Relaxed structures from a DFT study of Al(CH3)3 adsorbed on Al-terminated RuAl(100) precovered with 2.5 acac per nm²

They can include metastable forms and reference structures, such as a clean host or a free molecule. Learned potentials proposed many of the starting structures, and made any amorphous part.

A slab (Al73C23H37O8Ru54), relaxed in rev-vdW-DF2 with the first 72 atoms held:
195
Lattice="12.6974 0 0 0 12.6974 0 0 0 32.5" pbc="T T F"
Al 0 0 6
Al 4.233 0 6
Al 8.465 0 6
Al 2.116 2.116 6
Al 6.349 2.116 6
Al 10.581 2.116 6
Al 0 4.233 6
Al 4.233 4.233 6
Al 8.465 4.233 6
Al 2.116 6.349 6
Al 6.349 6.349 6
Al 10.581 6.349 6
Al 0 8.465 6
Al 4.233 8.465 6
Al 8.465 8.465 6
Al 2.116 10.581 6
Al 6.349 10.581 6
Al 10.581 10.581 6
Ru 2.116 0 7.496
Ru 6.349 0 7.496
Ru 10.581 0 7.496
Ru 0 2.116 7.496
Ru 4.233 2.116 7.496
Ru 8.465 2.116 7.496
Ru 2.116 4.233 7.496
Ru 6.349 4.233 7.496
Ru 10.581 4.233 7.496
Ru 0 6.349 7.496
Ru 4.233 6.349 7.496
Ru 8.465 6.349 7.496
Ru 2.116 8.465 7.496
Ru 6.349 8.465 7.496
Ru 10.581 8.465 7.496
Ru 0 10.581 7.496
Ru 4.233 10.581 7.496
Ru 8.465 10.581 7.496
Al 0 0 8.993
Al 4.233 0 8.993
Al 8.465 0 8.993
Al 2.116 2.116 8.993
Al 6.349 2.116 8.993
Al 10.581 2.116 8.993
Al 0 4.233 8.993
Al 4.233 4.233 8.993
Al 8.465 4.233 8.993
Al 2.116 6.349 8.993
Al 6.349 6.349 8.993
Al 10.581 6.349 8.993
Al 0 8.465 8.993
Al 4.233 8.465 8.993
Al 8.465 8.465 8.993
Al 2.116 10.581 8.993
Al 6.349 10.581 8.993
Al 10.581 10.581 8.993
Ru 2.116 0 10.489
Ru 6.349 0 10.489
Ru 10.581 0 10.489
Ru 0 2.116 10.489
Ru 4.233 2.116 10.489
Ru 8.465 2.116 10.489
Ru 2.116 4.233 10.489
Ru 6.349 4.233 10.489
Ru 10.581 4.233 10.489
Ru 0 6.349 10.489
Ru 4.233 6.349 10.489
Ru 8.465 6.349 10.489
Ru 2.116 8.465 10.489
Ru 6.349 8.465 10.489
Ru 10.581 8.465 10.489
Ru 0 10.581 10.489
Ru 4.233 10.581 10.489
Ru 8.465 10.581 10.489
Al 8.475 0.011 11.979
Al 12.695 0.007 11.987
Al 2.109 2.084 11.958
Al 6.362 2.122 11.959
Al 10.585 2.114 11.976
Al 4.256 4.249 11.957
Al 8.469 4.226 11.994
Al 12.668 4.221 11.966
Al 6.346 6.341 11.978
Al 10.567 6.342 11.957
Al 2.132 6.369 11.972
Al 0.012 8.481 11.956
Al 4.227 8.465 11.964
Al 8.456 8.462 11.955
Al 2.107 10.577 11.993
Al 6.342 10.574 11.964
Al 10.588 10.594 11.966
Al 4.23 12.688 11.96
Ru 2.106 4.215 13.41
Ru 2.1 -0.001 13.544
Ru 0.04 2.131 13.539
Ru 4.22 2.14 13.463
Ru 8.468 2.115 13.549
Ru 0.018 6.333 13.463
Ru 4.228 6.335 13.535
Ru 8.447 6.33 13.541
Ru 6.346 8.436 13.52
Ru 2.111 8.455 13.547
Ru 10.581 8.494 13.476
Ru 4.204 10.579 13.541
Ru 8.48 10.601 13.521
Ru 12.688 10.608 13.549
Ru 6.371 12.692 13.52
Ru 10.59 12.677 13.542
Ru 6.351 4.249 13.552
Ru 10.591 4.238 13.555
Al 4.23 0.032 14.737
Al 6.326 2.125 14.745
Al 10.601 6.383 14.733
Al 8.479 8.466 14.741
Al 12.686 8.452 14.74
Al 10.612 2.106 14.754
Al 4.178 4.241 14.841
Al 4.222 8.442 14.769
Al 6.349 10.564 14.75
Al 0.005 0.024 14.949
Al 8.488 0.003 14.945
Al 2.143 2.133 14.925
Al 2.103 6.281 14.938
Al 10.581 10.582 14.938
Al 8.465 4.222 14.957
Al 0.049 4.253 14.955
Al 6.328 6.323 14.956
Al 2.074 10.583 14.958
O 0.539 4.557 16.65
O 2.466 2.35 16.691
O 0.075 0.079 16.782
O 8.504 4.281 16.804
C 1.684 5.4 16.831
O 6.389 6.313 16.801
O 10.454 10.517 16.75
O 2.006 10.596 16.793
O 8.432 12.615 16.763
H 5.022 2.087 17.25
C 3.252 3.332 17.161
C 2.927 4.68 17.19
H 0.501 7.094 17.504
H 3.699 5.317 17.64
H 6.489 8.822 17.627
H 11.077 4.648 17.695
C 8.965 5.044 17.74
C 7.141 6.798 17.734
H 4.446 10.609 17.834
C 2.413 11.239 17.839
C 0.704 0.401 17.853
C 4.491 2.834 17.87
C 1.341 6.474 17.865
C 8.833 0.019 17.979
H 0.271 2.482 17.966
C 10.575 10.888 17.971
H 5.187 3.645 18.129
H 2.195 7.145 18.06
C 8.36 6.246 18.155
H 8.164 2.026 18.267
H 12.533 10.102 18.263
C 10.227 4.582 18.405
C 6.615 8.039 18.398
C 1.823 12.395 18.352
C 3.595 10.628 18.539
C 0.161 1.581 18.599
C 9.834 11.926 18.566
H 10.136 3.519 18.675
C 8.114 1.059 18.795
H 11.783 1.424 18.78
H 4.188 2.31 18.795
H 1.027 6.013 18.822
H 5.612 7.839 18.807
H 11.231 9.046 18.828
H 3.369 9.578 18.789
C 11.562 10.098 18.784
H 7.045 0.793 18.857
H 8.862 6.771 18.969
H 7.27 8.415 19.195
H 2.268 0.102 19.262
H 10.478 5.169 19.298
H 3.885 11.168 19.448
H 0.677 1.752 19.554
H 10.041 12.118 19.619
H 8.518 1.163 19.81
H 11.687 10.481 19.804
H 1.44 11.464 21.391
H 1.686 9.912 22.208
C 1.258 10.918 22.334
H 0.163 10.812 22.41
H 0.389 1.249 23.774
Al 1.996 11.907 23.865
H 4.518 11.967 24.294
C 1.049 0.797 24.53
H 3.945 10.309 24.524
C 3.688 11.364 24.703
H 1.736 1.577 24.893
H 0.407 0.53 25.388
H 3.692 11.537 25.79
